Relaxed structures: Ti3SnN

One point defect at a time was put into Ti3SnN: Ti vacancy (15-fold site); Sn vacancy. The perfect cell has 30 atoms. Its lattice was held, and the atoms relaxed.

A neutral Ti vacancy (15-fold site) in Ti3SnN (Cmcm), 30-atom cell, relaxed in r2SCAN:
{"group": "Amm2", "cell": {"a": 8.429, "b": 9.359, "c": 11.368}, "sites": [["N", "4c", 0.257, 0, 0.332], ["N", "8f", 0.2477, 0.169, 0.8338], ["Sn", "2a", 0, 0, 0.077], ["Sn", "2b", 0.5, 0, 0.5911], ["Sn", "4d", 0, 0.1624, 0.5755], ["Sn", "4e", 0.5, 0.1697, 0.0885], ["Ti", "2b", 0.5, 0, 0.2987], ["Ti", "4c", 0.2136, 0, 0.7186], ["Ti", "4c", 0.2876, 0, 0.9484], ["Ti", "4d", 0, 0.1635, 0.8644], ["Ti", "4e", 0.5, 0.1699, 0.8053], ["Ti", "8f", 0.2097, 0.1626, 0.2192], ["Ti", "8f", 0.2847, 0.1623, 0.4483]]}

A neutral Ti vacancy (15-fold site) in Ti3SnN (Cmcm), 30-atom cell, relaxed in PBEsol:
{"group": "Amm2", "cell": {"a": 8.372, "b": 9.291, "c": 11.274}, "sites": [["N", "4c", 0.2552, 0, 0.3322], ["N", "8f", 0.248, 0.1688, 0.8337], ["Sn", "2a", 0, 0, 0.0774], ["Sn", "2b", 0.5, 0, 0.5904], ["Sn", "4d", 0, 0.1626, 0.576], ["Sn", "4e", 0.5, 0.1695, 0.0882], ["Ti", "2b", 0.5, 0, 0.2993], ["Ti", "4c", 0.2143, 0, 0.7183], ["Ti", "4c", 0.287, 0, 0.9488], ["Ti", "4d", 0, 0.1636, 0.8638], ["Ti", "4e", 0.5, 0.1696, 0.8056], ["Ti", "8f", 0.2107, 0.1628, 0.2189], ["Ti", "8f", 0.2844, 0.1625, 0.4485]]}

A neutral Sn vacancy in Ti3SnN (Cmcm), 30-atom cell, relaxed in r2SCAN:
{"group": "Amm2", "cell": {"a": 8.429, "b": 9.359, "c": 11.368}, "sites": [["N", "4c", 0.2465, 0, 0.3372], ["N", "8f", 0.2489, 0.1686, 0.8294], ["Sn", "2b", 0.5, 0, 0.5873], ["Sn", "4d", 0, 0.185, 0.5775], ["Sn", "4e", 0.5, 0.1622, 0.0899], ["Ti", "2a", 0, 0, 0.3766], ["Ti", "2b", 0.5, 0, 0.3106], ["Ti", "4c", 0.2088, 0, 0.7138], ["Ti", "4c", 0.2766, 0, 0.944], ["Ti", "4d", 0, 0.1644, 0.8622], ["Ti", "4e", 0.5, 0.1673, 0.8013], ["Ti", "8f", 0.2105, 0.162, 0.2191], ["Ti", "8f", 0.2845, 0.1708, 0.4505]]}

A neutral Sn vacancy in Ti3SnN (Cmcm), 30-atom cell, relaxed in PBEsol:
{"group": "Amm2", "cell": {"a": 8.372, "b": 9.291, "c": 11.274}, "sites": [["N", "4c", 0.2469, 0, 0.3367], ["N", "8f", 0.2489, 0.1683, 0.8301], ["Sn", "2b", 0.5, 0, 0.5874], ["Sn", "4d", 0, 0.1836, 0.5777], ["Sn", "4e", 0.5, 0.1631, 0.0889], ["Ti", "2a", 0, 0, 0.3747], ["Ti", "2b", 0.5, 0, 0.3093], ["Ti", "4c", 0.2104, 0, 0.7143], ["Ti", "4c", 0.2719, 0, 0.9464], ["Ti", "4d", 0, 0.1667, 0.8603], ["Ti", "4e", 0.5, 0.1664, 0.8033], ["Ti", "8f", 0.2114, 0.1622, 0.2184], ["Ti", "8f", 0.2841, 0.17, 0.4504]]}
